Relaxed point defects in HgCd2F6 (P-3m1)

Each is one defect in a periodic cell, named by the atoms that it adds and removes. Nearby atoms may have rearranged, and its site needn't be the most stable one. Unless it was free, the lattice is the bulk crystal's, which may come from another functional.

One interstitial H atom (Cd14F42HHg7, charge +1), loosely relaxed in r2SCAN+rVV10:
64
Lattice="1.9144 9.9478 0 9.5722 3.3159 0 3.8289 0 -9.3956" pbc="T T T"
Hg 5.72 3.268 -9.381
Hg 9.542 3.302 -9.386
Hg 7.633 6.594 -9.374
Hg 11.46 6.658 -9.38
Hg 9.571 9.966 -9.384
Hg 13.424 9.979 -9.393
F 13.388 5.42 -8.568
F 11.501 8.863 -8.553
F 13.458 12.214 -8.567
F 7.606 2.154 -8.531
F 9.572 5.507 -8.545
F 5.75 5.551 -8.531
F 7.251 9.047 -8.232
H 6.405 9.544 -7.566
F 5.72 3.308 -6.989
F 9.545 3.262 -6.99
F 11.507 6.622 -7.01
F 7.733 6.661 -6.989
F 9.564 9.855 -6.992
F 13.419 9.974 -6.983
F 5.648 9.978 -6.934
Cd 7.613 2.17 -6.233
Cd 3.829 2.27 -6.225
Cd 9.592 5.476 -6.23
Cd 5.76 5.56 -6.241
Cd 11.524 8.824 -6.231
Cd 13.332 12.116 -6.215
Cd 7.851 8.722 -5.993
F 7.642 4.415 -5.527
F 11.478 4.399 -5.495
F 3.847 4.451 -5.471
F 5.811 7.791 -5.484
F 7.617 10.966 -5.504
F 11.441 11.007 -5.48
F 9.705 7.66 -5.39
F 3.826 2.21 -3.951
F 7.602 2.176 -3.959
F 5.737 5.568 -3.951
F 9.53 5.531 -3.909
F 3.837 8.795 -3.938
F 11.511 8.818 -3.886
F 7.723 8.826 -3.79
Cd 1.931 1.091 -3.214
Cd 7.596 4.44 -3.245
Cd 11.488 11.005 -3.19
Cd 7.654 11.06 -3.153
Cd 3.83 4.411 -3.149
Cd 5.728 7.743 -3.132
Cd 9.613 7.702 -3.075
F 9.531 3.299 -2.625
F 1.92 3.255 -2.387
F 5.717 3.319 -2.442
F 3.855 6.606 -2.38
F 5.753 9.942 -2.425
F 9.613 9.953 -2.364
F 7.606 6.672 -2.35
F 1.897 0.994 -0.891
F 7.535 4.486 -0.946
F 1.99 7.786 -0.865
F 3.798 4.366 -0.824
F 9.587 7.719 -0.789
F 7.675 11.078 -0.841
F 5.605 7.815 -0.73
Hg 9.416 3.396 -0.342

One interstitial H atom (Cd14F42HHg7, charge -1), relaxed in r2SCAN+rVV10:
64
Lattice="1.9144 9.9478 0 9.5722 3.3159 0 3.8289 0 -9.3956" pbc="T T T"
Hg 5.758 3.307 -9.38
Hg 11.487 6.663 -9.385
Hg 5.813 9.933 -9.392
Hg 9.445 10.043 -9.35
F 11.431 8.907 -8.561
H 8.114 10.628 -8.587
F 13.458 12.155 -8.563
F 5.728 5.486 -8.538
F 9.606 5.536 -8.538
F 13.345 5.554 -8.49
F 7.752 2.561 -8.44
F 7.342 8.505 -8.391
F 11.48 6.675 -6.961
F 13.42 9.942 -6.991
F 5.73 3.312 -6.931
F 9.671 3.339 -6.931
F 7.68 6.515 -6.874
F 5.742 9.968 -6.941
F 9.585 9.931 -6.706
Cd 3.834 2.23 -6.219
Cd 7.671 2.202 -6.201
Cd 5.763 5.509 -6.219
Cd 9.586 5.508 -6.21
Cd 7.663 8.811 -6.181
Cd 11.497 8.855 -6.237
Cd 13.446 12.159 -6.238
F 3.834 4.451 -5.469
F 11.517 4.463 -5.473
F 5.75 7.718 -5.454
F 11.55 11.099 -5.478
F 7.674 4.354 -5.421
F 9.572 7.682 -5.426
F 7.612 11.048 -5.436
F 11.48 8.898 -3.962
F 3.839 2.246 -3.912
F 7.618 2.154 -3.919
F 5.768 5.525 -3.913
F 9.571 5.511 -3.899
F 7.646 8.826 -3.895
F 3.86 8.862 -3.938
Cd 1.914 1.122 -3.225
Cd 3.847 4.457 -3.185
Cd 11.476 11.041 -3.191
Cd 7.674 4.398 -3.143
Cd 9.579 7.731 -3.15
Cd 5.747 7.753 -3.138
Cd 7.636 11.044 -3.141
F 9.525 3.232 -2.488
F 1.955 3.444 -2.493
F 5.76 3.317 -2.405
F 7.659 6.62 -2.407
F 3.843 6.654 -2.45
F 9.536 9.918 -2.414
F 5.713 9.978 -2.426
F 1.446 1.41 -1.11
F 3.857 4.465 -0.891
F 1.868 7.693 -0.903
F 7.698 4.411 -0.837
F 9.575 7.726 -0.834
F 5.757 7.764 -0.839
F 7.607 11.03 -0.828
Hg 5.816 3.331 -0.002
Hg 3.833 6.567 -0.02
Hg 9.557 9.942 -0.005

One interstitial H atom (Cd14F42HHg7, charge +1), relaxed in HSE06:
64
Lattice="1.9144 9.9478 0 9.5722 3.3159 0 3.8289 0 -9.3956" pbc="T T T"
Hg 5.719 3.27 -9.379
Hg 9.542 3.306 -9.391
Hg 7.631 6.588 -9.376
Hg 11.456 6.659 -9.384
Hg 9.576 9.969 -9.387
Hg 13.42 9.974 -9.392
F 13.386 5.421 -8.578
F 9.574 5.506 -8.555
F 11.498 8.859 -8.566
F 13.459 12.217 -8.575
F 7.606 2.154 -8.538
F 5.749 5.553 -8.537
F 7.258 9.054 -8.237
H 6.403 9.54 -7.571
F 5.719 3.306 -6.995
F 9.546 3.262 -6.999
F 11.511 6.621 -7.019
F 7.733 6.664 -6.998
F 9.563 9.852 -7.002
F 13.418 9.977 -6.99
F 5.66 9.977 -6.945
Cd 7.614 2.17 -6.233
Cd 3.831 2.279 -6.221
Cd 9.595 5.475 -6.236
Cd 5.758 5.561 -6.242
Cd 11.524 8.823 -6.238
Cd 13.328 12.112 -6.214
Cd 7.856 8.72 -5.994
F 7.641 4.418 -5.525
F 11.484 4.396 -5.492
F 3.844 4.454 -5.471
F 5.814 7.794 -5.483
F 7.618 10.963 -5.501
F 11.441 11.004 -5.479
F 9.699 7.662 -5.397
F 7.6 2.175 -3.958
F 3.825 2.21 -3.948
F 9.534 5.528 -3.912
F 5.739 5.568 -3.95
F 3.834 8.795 -3.937
F 11.51 8.819 -3.89
F 7.724 8.827 -3.798
Cd 1.933 1.091 -3.205
Cd 7.595 4.441 -3.247
Cd 11.486 11.001 -3.185
Cd 3.828 4.414 -3.145
Cd 5.724 7.744 -3.128
Cd 9.615 7.7 -3.075
Cd 7.654 11.061 -3.146
F 9.529 3.297 -2.61
F 1.919 3.255 -2.377
F 5.714 3.32 -2.439
F 3.853 6.606 -2.373
F 5.754 9.942 -2.417
F 9.613 9.952 -2.354
F 7.605 6.675 -2.347
F 1.893 0.993 -0.877
F 7.545 4.48 -0.944
F 1.987 7.788 -0.851
F 3.798 4.366 -0.812
F 9.588 7.713 -0.785
F 7.677 11.083 -0.827
F 5.595 7.819 -0.717
Hg 9.419 3.394 -0.342

One interstitial H atom (Cd14F42HHg7, charge -1), loosely relaxed in HSE06:
64
Lattice="1.9144 9.9478 0 9.5722 3.3159 0 3.8289 0 -9.3956" pbc="T T T"
Hg 5.759 3.3 -9.377
Hg 11.49 6.661 -9.385
Hg 5.808 9.935 -9.388
Hg 9.465 10.029 -9.363
F 5.731 5.476 -8.552
F 9.605 5.541 -8.556
F 11.435 8.903 -8.571
H 8.15 10.646 -8.611
F 13.459 12.154 -8.575
F 13.342 5.556 -8.489
F 7.756 2.588 -8.434
F 7.333 8.505 -8.397
F 11.474 6.681 -6.971
F 13.419 9.939 -7.008
F 5.722 3.31 -6.936
F 9.686 3.348 -6.933
F 7.679 6.505 -6.881
F 5.734 9.97 -6.946
F 9.588 9.928 -6.702
Cd 3.83 2.232 -6.215
Cd 7.671 2.201 -6.201
Cd 5.761 5.504 -6.225
Cd 9.586 5.508 -6.212
Cd 7.661 8.811 -6.182
Cd 11.499 8.855 -6.233
Cd 13.446 12.159 -6.237
F 3.832 4.452 -5.465
F 11.519 4.475 -5.464
F 5.749 7.714 -5.464
F 11.555 11.104 -5.478
F 7.673 4.345 -5.421
F 9.566 7.678 -5.422
F 7.606 11.047 -5.44
F 11.478 8.903 -3.961
F 7.614 2.144 -3.923
F 3.843 2.247 -3.907
F 5.769 5.522 -3.916
F 9.566 5.508 -3.897
F 7.64 8.823 -3.899
F 3.869 8.865 -3.937
Cd 1.913 1.124 -3.224
Cd 3.848 4.457 -3.18
Cd 11.475 11.039 -3.189
Cd 7.673 4.395 -3.141
Cd 9.577 7.729 -3.146
Cd 5.749 7.75 -3.142
Cd 7.637 11.044 -3.141
F 9.517 3.223 -2.486
F 1.954 3.449 -2.491
F 5.763 3.317 -2.391
F 7.656 6.62 -2.392
F 3.847 6.658 -2.445
F 9.528 9.911 -2.402
F 5.716 9.979 -2.417
F 1.426 1.415 -1.106
F 3.85 4.474 -0.884
F 1.865 7.691 -0.897
F 7.697 4.406 -0.825
F 9.575 7.724 -0.82
F 5.756 7.761 -0.832
F 7.618 11.041 -0.818
Hg 5.819 3.335 0
Hg 3.828 6.565 -0.024
Hg 9.559 9.94 -0.007

One interstitial H atom (Cd14F42HHg7, atomic moments summing to 0.7 μB), loosely relaxed in HSE06:
64
Lattice="1.9144 9.9478 0 9.5722 3.3159 0 3.8289 0 -9.3956" pbc="T T T"
Hg 5.718 3.269 -9.378
Hg 9.537 3.302 -9.386
Hg 7.635 6.592 -9.377
Hg 11.456 6.661 -9.383
Hg 9.572 9.965 -9.389
Hg 13.422 9.977 -9.391
F 13.384 5.429 -8.556
F 13.457 12.214 -8.551
F 7.612 2.159 -8.522
F 5.753 5.542 -8.523
F 9.575 5.506 -8.534
F 11.504 8.862 -8.545
F 7.265 9.054 -8.227
H 6.417 9.541 -7.563
F 5.723 3.306 -6.955
F 9.545 3.264 -6.959
F 11.506 6.624 -6.977
F 7.73 6.661 -6.96
F 9.566 9.856 -6.967
F 13.423 9.972 -6.951
F 5.667 9.975 -6.927
Cd 7.616 2.168 -6.232
Cd 3.83 2.277 -6.224
Cd 9.597 5.476 -6.233
Cd 5.762 5.559 -6.241
Cd 11.524 8.824 -6.234
Cd 13.331 12.113 -6.216
Cd 7.851 8.722 -5.996
F 7.645 4.418 -5.515
F 11.49 4.391 -5.489
F 3.846 4.452 -5.463
F 5.811 7.797 -5.473
F 7.617 10.964 -5.493
F 11.444 11.004 -5.47
F 9.696 7.664 -5.384
F 3.822 2.209 -3.959
F 7.601 2.176 -3.966
F 5.737 5.567 -3.959
F 9.541 5.524 -3.921
F 3.833 8.796 -3.945
F 11.507 8.818 -3.899
F 7.721 8.83 -3.801
Cd 1.931 1.09 -3.206
Cd 7.596 4.442 -3.247
Cd 11.487 11.002 -3.183
Cd 3.826 4.413 -3.148
Cd 5.726 7.741 -3.13
Cd 9.613 7.701 -3.074
Cd 7.654 11.061 -3.149
F 9.529 3.296 -2.637
F 5.713 3.318 -2.478
F 5.749 9.942 -2.457
F 1.921 3.257 -2.412
F 3.849 6.607 -2.414
F 7.615 6.666 -2.392
F 9.612 9.951 -2.39
F 7.519 4.489 -0.958
F 1.889 1.001 -0.891
F 1.982 7.784 -0.863
F 3.796 4.37 -0.832
F 9.583 7.719 -0.797
F 7.673 11.079 -0.846
F 5.607 7.81 -0.748
Hg 9.406 3.4 -0.349
